Relaxed structures: P-3m1 Pr2O2S(0001) on Pnma PbBr2(100)

10 cells of Pr2O2S(0001) on 3 of PbBr2(100), with [5-4-10] along [011]; the film is strained by +1.1% and −2.9% in the plane and +0.9% along its normal. The learned potential PET-MAD placed the film on the substrate, for up to three pairs of terminations. DFT then relaxed up to 6 Å on each side of the interface, with the rest of the substrate held and the rest of the film rigid, and the same atoms of each slab alone.

The interface (60 Br, 60 O, 30 Pb, 60 Pr and 30 S atoms), relaxed in r2SCAN+rVV10:
240
Lattice="4.7317 9.5743 0 -9.4634 9.5743 0 0 0 56" pbc="T T F"
Br -5.886 6.446 7.297
Br -1.154 6.446 7.297
Br -5.886 16.02 7.297
Br -8.27 9.353 8.21
Br -3.538 9.353 8.21
Br 1.194 9.353 8.21
Pb -3.482 6.343 9.065
Pb 1.25 6.343 9.065
Pb -3.482 15.918 9.065
Pb -5.918 10.669 9.631
Pb -1.186 10.669 9.631
Pb 3.546 10.669 9.631
Br -1.181 4.074 10.025
Br -5.912 13.649 10.025
Br -1.18 13.649 10.025
Br -5.919 8.073 11.139
Br -1.187 8.073 11.139
Br 3.545 8.073 11.139
Br -8.279 11.191 11.593
Br -3.547 11.191 11.593
Br 1.185 11.191 11.593
Br -3.548 5.545 12.477
Br 1.183 5.545 12.477
Br -3.548 15.12 12.477
Pb -8.28 8.703 13.219
Pb -3.549 8.703 13.219
Pb 1.183 8.703 13.219
Pb -1.183 3.916 13.475
Pb -5.915 13.49 13.475
Pb -1.183 13.49 13.475
Br -5.915 10.324 14.21
Br -1.183 10.324 14.21
Br 3.549 10.324 14.21
Br -5.915 6.341 15.207
Br -1.183 6.341 15.207
Br -5.915 15.915 15.207
Br 1.183 3.233 15.492
Br -3.549 12.808 15.492
Br 1.183 12.808 15.492
Br -8.28 8.825 16.489
Br -3.549 8.825 16.489
Br 1.183 8.825 16.489
Pb -3.549 5.658 17.225
Pb 1.183 5.658 17.225
Pb -3.549 15.233 17.225
Pb -5.915 10.445 17.48
Pb -1.183 10.445 17.48
Pb 3.549 10.445 17.48
Br -1.183 4.037 18.215
Br -5.915 13.612 18.215
Br -1.183 13.612 18.215
Br -5.915 8.021 19.212
Br -1.183 8.021 19.212
Br 3.549 8.021 19.212
Br -8.28 11.128 19.497
Br -3.549 11.128 19.497
Br 1.183 11.128 19.497
Br -3.549 5.537 20.494
Br 1.183 5.537 20.494
Br -3.549 15.111 20.494
Pb -8.28 8.703 21.23
Pb -3.549 8.703 21.23
Pb 1.183 8.703 21.23
Pb -1.183 3.916 21.485
Pb -5.915 13.49 21.485
Pb -1.183 13.49 21.485
Br -1.06 10.314 22.203
Br -5.949 10.313 22.259
Br 3.498 10.305 22.252
Br -5.85 6.378 23.141
Br -1.162 6.444 23.064
Br -6.032 15.94 23.102
Br 1.088 3.283 23.576
Br 1.281 12.849 23.565
Br -3.311 12.858 23.627
Br -3.368 8.897 24.476
Br -8.55 8.75 24.7
Pb -3.509 5.814 25.105
Pb 1.294 6.026 25.188
Pb -1.548 11.105 25.22
Pb -0.859 1.397 25.25
Pb -6.031 10.268 25.436
Br 1.388 9.089 25.591
Br -1.198 4.763 26.628
Br -0.443 13.498 26.825
Br -6.078 14.597 26.823
Pb -2.95 15.161 26.879
Br -5.692 7.744 26.953
Br -8.108 11.549 27.09
Br -3.701 11.499 27.097
O -2.716 15.321 29.063
O -0.55 7.824 29.414
O 2.297 10.728 29.402
O 0.4 3.994 29.534
O -3.404 5.008 29.475
O 3.205 6.936 29.511
O -1.475 11.596 29.528
O -4.306 8.769 29.58
O -8.161 9.625 29.586
O -5.338 12.538 29.587
Pr -1.18 5.607 30.009
Pr -4.936 6.586 30.041
Pr 1.618 8.517 30.041
Pr 0.702 12.33 30.029
Pr -6.887 14.225 30.016
Pr -0.24 1.775 30.054
Pr -2.123 9.407 30.102
Pr -5.969 10.341 30.117
Pr -3.154 13.097 30.116
Pr -4.129 17.089 30.165
S -1.851 3.353 31.998
S 1.001 6.242 32.003
S -2.788 7.164 32.006
S -6.574 8.08 32.012
S 3.812 9.116 32.031
S 0.067 10.07 32.02
S -7.523 11.962 32.03
S -0.924 13.921 31.957
S -4.665 14.829 32.01
S -3.736 10.986 32.05
Pr 0.361 3.993 33.943
Pr -3.42 4.948 33.948
Pr -0.578 7.819 33.949
Pr 3.194 6.863 33.953
Pr -4.368 8.771 33.961
Pr -8.158 9.739 33.956
Pr 2.254 10.697 33.955
Pr -1.529 11.649 33.958
Pr -5.323 12.606 33.959
Pr -2.479 15.477 33.961
O -0.285 1.783 34.588
O -1.231 5.613 34.588
O -5.016 6.57 34.588
O 1.608 8.485 34.588
O -2.177 9.443 34.588
O -5.963 10.4 34.588
O 0.662 12.315 34.588
O -3.124 13.272 34.588
O -6.909 14.23 34.588
O -4.07 17.102 34.588
O 0.37 3.973 36.368
O -3.416 4.93 36.368
O 3.209 6.845 36.368
O -0.577 7.803 36.368
O -4.362 8.76 36.368
O -8.147 9.717 36.368
O 2.263 10.675 36.368
O -1.523 11.632 36.368
O -5.308 12.59 36.368
O -2.469 15.462 36.368
Pr -0.274 1.765 37.002
Pr -1.221 5.595 37.002
Pr -5.006 6.552 37.002
Pr 1.618 8.467 37.002
Pr -2.167 9.425 37.002
Pr -5.952 10.382 37.002
Pr 0.672 12.297 37.002
Pr -3.113 13.254 37.002
Pr -6.899 14.212 37.002
Pr -4.06 17.084 37.002
S -1.849 3.357 38.942
S 0.99 6.23 38.942
S -2.795 7.187 38.942
S -6.581 8.145 38.942
S 3.829 9.102 38.942
S 0.044 10.059 38.942
S -3.742 11.017 38.942
S -7.527 11.974 38.942
S -0.903 13.889 38.942
S -4.688 14.847 38.942
Pr 0.36 3.992 40.88
Pr -3.425 4.95 40.88
Pr 3.199 6.865 40.88
Pr -0.586 7.822 40.88
Pr -4.372 8.779 40.88
Pr -8.157 9.737 40.88
Pr 2.253 10.694 40.88
Pr -1.533 11.652 40.88
Pr -5.318 12.609 40.88
Pr -2.479 15.481 40.88
O -0.285 1.783 41.513
O -1.231 5.613 41.513
O -5.016 6.57 41.513
O 1.608 8.485 41.513
O -2.177 9.443 41.513
O -5.963 10.4 41.513
O 0.662 12.315 41.513
O -3.124 13.272 41.513
O -6.909 14.23 41.513
O -4.07 17.102 41.513
O 0.37 3.973 43.294
O -3.416 4.93 43.294
O 3.209 6.845 43.294
O -0.577 7.803 43.294
O -4.362 8.76 43.294
O -8.147 9.717 43.294
O 2.263 10.675 43.294
O -1.523 11.632 43.294
O -5.308 12.59 43.294
O -2.469 15.462 43.294
Pr -0.282 1.766 43.955
Pr -1.228 5.595 43.955
Pr -5.013 6.553 43.955
Pr 1.611 8.467 43.955
Pr -2.174 9.425 43.955
Pr -5.96 10.382 43.955
Pr 0.665 12.297 43.955
Pr -3.121 13.255 43.955
Pr -6.906 14.212 43.955
Pr -4.067 17.084 43.955
S -1.861 3.37 45.935
S 0.979 6.242 45.935
S -2.807 7.199 45.935
S -6.592 8.157 45.935
S 3.818 9.114 45.935
S 0.032 10.072 45.935
S -3.753 11.029 45.935
S -7.539 11.986 45.935
S -0.914 13.901 45.935
S -4.699 14.859 45.935
Pr 0.345 4.003 47.927
Pr -3.441 4.961 47.927
Pr 3.184 6.876 47.927
Pr -0.602 7.833 47.927
Pr -4.387 8.79 47.927
Pr -8.172 9.748 47.927
Pr 2.237 10.705 47.927
Pr -1.548 11.663 47.927
Pr -5.333 12.62 47.927
Pr -2.494 15.493 47.927
O -0.294 1.784 48.528
O -1.24 5.614 48.528
O -5.026 6.572 48.528
O 1.599 8.486 48.528
O -2.187 9.444 48.528
O -5.972 10.401 48.528
O 0.652 12.316 48.528
O -3.133 13.274 48.528
O -6.918 14.231 48.528
O -4.079 17.103 48.528

The strained slab of P-3m1 Pr2O2S(0001) alone (60 O, 60 Pr and 30 S atoms), relaxed in r2SCAN+rVV10:
150
Lattice="4.7317 9.5743 0 -9.4634 9.5743 0 0 0 33.6" pbc="T T F"
O 0.398 3.972 7.311
O -3.388 4.929 7.311
O 3.237 6.844 7.311
O -0.549 7.801 7.311
O -4.334 8.759 7.311
O -8.119 9.716 7.311
O 2.291 10.674 7.311
O -1.495 11.631 7.311
O -5.28 12.588 7.311
O -2.441 15.461 7.311
Pr -0.244 1.755 7.923
Pr -1.19 5.585 7.923
Pr -4.976 6.542 7.923
Pr 1.649 8.457 7.923
Pr -2.137 9.414 7.923
Pr -5.922 10.372 7.923
Pr 0.702 12.287 7.923
Pr -3.083 13.244 7.923
Pr -6.868 14.202 7.923
Pr -4.029 17.074 7.923
S -1.822 3.351 9.871
S 1.017 6.223 9.871
S -2.768 7.181 9.871
S -6.554 8.138 9.871
S 3.856 9.096 9.871
S 0.071 10.053 9.871
S -3.715 11.011 9.871
S -7.5 11.968 9.871
S -0.876 13.883 9.871
S -4.661 14.84 9.871
Pr 0.384 3.993 11.811
Pr -3.402 4.95 11.811
Pr 3.223 6.865 11.811
Pr -0.563 7.822 11.811
Pr -4.348 8.78 11.811
Pr -8.133 9.737 11.811
Pr 2.276 10.695 11.811
Pr -1.509 11.652 11.811
Pr -5.294 12.61 11.811
Pr -2.455 15.482 11.811
O -0.262 1.785 12.447
O -1.208 5.615 12.447
O -4.994 6.572 12.447
O 1.631 8.487 12.447
O -2.155 9.445 12.447
O -5.94 10.402 12.447
O 0.684 12.317 12.447
O -3.101 13.274 12.447
O -6.886 14.232 12.447
O -4.047 17.104 12.447
O 0.392 3.975 14.228
O -3.393 4.933 14.228
O 3.232 6.847 14.228
O -0.554 7.805 14.228
O -4.339 8.762 14.228
O -8.125 9.72 14.228
O 2.285 10.677 14.228
O -1.5 11.634 14.228
O -5.286 12.592 14.228
O -2.447 15.464 14.228
Pr -0.252 1.767 14.861
Pr -1.198 5.597 14.861
Pr -4.983 6.554 14.861
Pr 1.641 8.469 14.861
Pr -2.144 9.427 14.861
Pr -5.93 10.384 14.861
Pr 0.695 12.299 14.861
Pr -3.091 13.256 14.861
Pr -6.876 14.214 14.861
Pr -4.037 17.086 14.861
S -1.826 3.36 16.801
S 1.013 6.232 16.801
S -2.773 7.189 16.801
S -6.558 8.147 16.801
S 3.852 9.104 16.801
S 0.066 10.062 16.801
S -3.719 11.019 16.801
S -7.504 11.976 16.801
S -0.88 13.891 16.801
S -4.665 14.849 16.801
Pr 0.383 3.994 18.739
Pr -3.402 4.952 18.739
Pr 3.222 6.867 18.739
Pr -0.563 7.824 18.739
Pr -4.349 8.782 18.739
Pr -8.134 9.739 18.739
Pr 2.276 10.697 18.739
Pr -1.51 11.654 18.739
Pr -5.295 12.611 18.739
Pr -2.456 15.484 18.739
O -0.262 1.785 19.373
O -1.208 5.615 19.373
O -4.994 6.572 19.373
O 1.631 8.487 19.373
O -2.155 9.445 19.373
O -5.94 10.402 19.373
O 0.684 12.317 19.373
O -3.101 13.274 19.373
O -6.886 14.232 19.373
O -4.047 17.104 19.373
O 0.392 3.975 21.153
O -3.393 4.933 21.153
O 3.232 6.847 21.153
O -0.554 7.805 21.153
O -4.339 8.762 21.153
O -8.125 9.72 21.153
O 2.285 10.677 21.153
O -1.5 11.634 21.153
O -5.286 12.592 21.153
O -2.447 15.464 21.153
Pr -0.259 1.768 21.815
Pr -1.205 5.597 21.815
Pr -4.991 6.555 21.815
Pr 1.634 8.47 21.815
Pr -2.152 9.427 21.815
Pr -5.937 10.385 21.815
Pr 0.687 12.299 21.815
Pr -3.098 13.257 21.815
Pr -6.883 14.214 21.815
Pr -4.044 17.087 21.815
S -1.838 3.372 23.795
S 1.001 6.244 23.795
S -2.784 7.202 23.795
S -6.569 8.159 23.795
S 3.84 9.116 23.795
S 0.055 10.074 23.795
S -3.73 11.031 23.795
S -7.516 11.989 23.795
S -0.891 13.903 23.795
S -4.677 14.861 23.795
Pr 0.367 4.006 25.787
Pr -3.418 4.963 25.787
Pr 3.206 6.878 25.787
Pr -0.579 7.835 25.787
Pr -4.364 8.793 25.787
Pr -8.15 9.75 25.787
Pr 2.26 10.708 25.787
Pr -1.525 11.665 25.787
Pr -5.311 12.622 25.787
Pr -2.472 15.495 25.787
O -0.271 1.786 26.388
O -1.218 5.616 26.388
O -5.003 6.574 26.388
O 1.621 8.489 26.388
O -2.164 9.446 26.388
O -5.949 10.403 26.388
O 0.675 12.318 26.388
O -3.11 13.276 26.388
O -6.896 14.233 26.388
O -4.057 17.105 26.388

The interface (60 Br, 60 O, 30 Pb, 60 Pr and 30 S atoms), relaxed in r2SCAN+rVV10:
240
Lattice="4.7317 9.5743 0 -9.4634 9.5743 0 0 0 57.6" pbc="T T F"
Br -3.547 4.79 6.716
Br 1.184 4.79 6.716
Br -3.547 14.365 6.716
Pb -1.185 3.89 8.212
Pb -5.916 13.465 8.212
Pb -1.185 13.465 8.212
Br -5.914 6.201 9.774
Br -1.183 6.201 9.774
Br -5.914 15.776 9.774
Br 1.186 3.035 10.242
Br -3.546 12.609 10.242
Br 1.186 12.609 10.242
Br -8.281 8.888 10.988
Br -3.55 8.888 10.988
Br 1.182 8.888 10.988
Pb -3.549 5.577 11.824
Pb 1.183 5.577 11.824
Pb -3.549 15.151 11.824
Pb -5.919 10.359 12.186
Pb -1.187 10.359 12.186
Pb 3.545 10.359 12.186
Br -1.184 4.048 12.906
Br -5.916 13.622 12.906
Br -1.184 13.622 12.906
Br -5.915 8.021 13.896
Br -1.183 8.021 13.896
Br 3.549 8.021 13.896
Br -8.28 11.128 14.181
Br -3.549 11.128 14.181
Br 1.183 11.128 14.181
Br -3.549 5.537 15.178
Br 1.183 5.537 15.178
Br -3.549 15.111 15.178
Pb -8.28 8.703 15.913
Pb -3.549 8.703 15.913
Pb 1.183 8.703 15.913
Pb -1.183 3.916 16.169
Pb -5.915 13.49 16.169
Pb -1.183 13.49 16.169
Br -5.915 10.324 16.904
Br -1.183 10.324 16.904
Br 3.549 10.324 16.904
Br -5.915 6.341 17.901
Br -1.183 6.341 17.901
Br -5.915 15.915 17.901
Br 1.183 3.233 18.186
Br -3.549 12.808 18.186
Br 1.183 12.808 18.186
Br -8.28 8.825 19.183
Br -3.549 8.825 19.183
Br 1.183 8.825 19.183
Pb -3.549 5.658 19.919
Pb 1.183 5.658 19.919
Pb -3.549 15.233 19.919
Pb -5.915 10.445 20.174
Pb -1.183 10.445 20.174
Pb 3.549 10.445 20.174
Br -1.183 4.037 20.909
Br -5.915 13.612 20.909
Br -1.183 13.612 20.909
Br -5.915 8.021 21.906
Br -1.183 8.021 21.906
Br 3.549 8.021 21.906
Br -8.28 11.128 22.191
Br -3.549 11.128 22.191
Br 1.183 11.128 22.191
Br -3.59 5.586 23.207
Br 1.196 5.559 23.172
Br -3.543 15.097 23.159
Pb -8.263 8.746 23.875
Pb -3.502 8.782 23.9
Pb 1.204 8.776 23.887
Pb -5.916 13.465 24.043
Pb -1.282 3.992 24.313
Pb -1.114 13.51 24.333
Br -5.912 10.2 25.072
Br -1.162 10.245 25.101
Br 3.549 10.208 25.098
Br -1.161 6.472 25.941
Br -5.843 16.011 25.877
Br 1.2 3.248 26.043
Br -6.076 6.443 25.994
Br -3.605 12.787 26.118
Br 1.203 12.935 26.251
Pb 1.302 5.542 27.599
Pb -3.457 14.999 27.769
Pb -3.384 5.244 28.695
Br -1.27 13.355 28.918
Br -6.049 13.624 28.855
Br -0.925 3.876 28.974
O -3.15 4.922 30.994
O -0.099 7.674 31.26
O -3.914 8.668 31.313
O -7.676 9.687 31.323
O 2.711 10.588 31.321
O -2.04 15.497 31.338
O -5.768 16.405 31.304
O -1.03 11.442 31.423
O -4.73 12.482 31.427
O 0.929 3.932 31.451
Pr 0.202 1.715 31.892
Pr -0.699 5.491 31.858
Pr 2.09 8.385 31.927
Pr -1.708 9.288 31.945
Pr -5.469 10.327 31.936
Pr 1.113 12.155 31.892
Pr -2.58 13.171 31.886
Pr -6.345 14.145 31.905
Pr -4.626 6.536 32.01
Pr -3.613 17.07 31.964
S -1.421 3.311 33.815
S -2.322 7.068 33.847
S 1.456 6.168 33.857
S -6.124 8.105 33.905
S 4.287 9.063 33.88
S 0.519 9.972 33.877
S -3.256 10.92 33.89
S -7.056 11.896 33.882
S -0.411 13.819 33.853
S -4.19 14.786 33.876
Pr 0.831 3.931 35.798
Pr -2.958 4.886 35.812
Pr -0.116 7.756 35.809
Pr -3.903 8.721 35.813
Pr -7.692 9.682 35.815
Pr 2.717 10.631 35.809
Pr -1.069 11.585 35.807
Pr -4.85 12.544 35.8
Pr -2.016 15.418 35.814
Pr -5.795 16.375 35.804
O 0.182 1.722 36.444
O -0.765 5.552 36.444
O -4.55 6.509 36.444
O 2.074 8.424 36.444
O -1.711 9.381 36.444
O -5.496 10.339 36.444
O 1.128 12.254 36.444
O -2.657 13.211 36.444
O -6.443 14.169 36.444
O -3.604 17.041 36.444
O 0.836 3.912 38.224
O -2.949 4.869 38.224
O -0.11 7.741 38.224
O -3.896 8.699 38.224
O -7.681 9.656 38.224
O 2.729 10.614 38.224
O -1.057 11.571 38.224
O -4.842 12.529 38.224
O -2.003 15.401 38.224
O -5.788 16.358 38.224
Pr 0.192 1.704 38.858
Pr -0.754 5.534 38.858
Pr -4.54 6.491 38.858
Pr 2.085 8.406 38.858
Pr -1.701 9.363 38.858
Pr -5.486 10.321 38.858
Pr 1.138 12.236 38.858
Pr -2.647 13.193 38.858
Pr -6.432 14.15 38.858
Pr -3.593 17.023 38.858
S -1.383 3.296 40.798
S 1.456 6.168 40.798
S -2.329 7.126 40.798
S -6.114 8.083 40.798
S 4.295 9.041 40.798
S 0.51 9.998 40.798
S -3.275 10.956 40.798
S -7.061 11.913 40.798
S -0.436 13.828 40.798
S -4.222 14.785 40.798
Pr 0.826 3.931 42.736
Pr -2.959 4.889 42.736
Pr -0.12 7.761 42.736
Pr -3.905 8.718 42.736
Pr -7.691 9.676 42.736
Pr 2.719 10.633 42.736
Pr -1.066 11.591 42.736
Pr -4.852 12.548 42.736
Pr -2.013 15.42 42.736
Pr -5.798 16.378 42.736
O 0.182 1.722 43.369
O -0.765 5.552 43.369
O -4.55 6.509 43.369
O 2.074 8.424 43.369
O -1.711 9.381 43.369
O -5.496 10.339 43.369
O 1.128 12.254 43.369
O -2.657 13.211 43.369
O -6.443 14.169 43.369
O -3.604 17.041 43.369
O 0.836 3.912 45.15
O -2.949 4.869 45.15
O -0.11 7.741 45.15
O -3.896 8.699 45.15
O -7.681 9.656 45.15
O 2.729 10.614 45.15
O -1.057 11.571 45.15
O -4.842 12.529 45.15
O -2.003 15.401 45.15
O -5.788 16.358 45.15
Pr 0.185 1.704 45.811
Pr -0.762 5.534 45.811
Pr -4.547 6.492 45.811
Pr 2.077 8.406 45.811
Pr -1.708 9.364 45.811
Pr -5.493 10.321 45.811
Pr 1.131 12.236 45.811
Pr -2.654 13.194 45.811
Pr -6.44 14.151 45.811
Pr -3.601 17.023 45.811
S -1.394 3.308 47.792
S 1.445 6.181 47.792
S -2.341 7.138 47.792
S -6.126 8.096 47.792
S 4.284 9.053 47.792
S 0.498 10.01 47.792
S -3.287 10.968 47.792
S -7.072 11.925 47.792
S -0.448 13.84 47.792
S -4.233 14.798 47.792
Pr 0.811 3.942 49.784
Pr -2.974 4.9 49.784
Pr -0.135 7.772 49.784
Pr -3.921 8.729 49.784
Pr -7.706 9.687 49.784
Pr 2.704 10.644 49.784
Pr -1.082 11.602 49.784
Pr -4.867 12.559 49.784
Pr -2.028 15.431 49.784
Pr -5.814 16.389 49.784
O 0.172 1.723 50.384
O -0.774 5.553 50.384
O -4.559 6.51 50.384
O 2.065 8.425 50.384
O -1.721 9.383 50.384
O -5.506 10.34 50.384
O 1.119 12.255 50.384
O -2.667 13.212 50.384
O -6.452 14.17 50.384
O -3.613 17.042 50.384
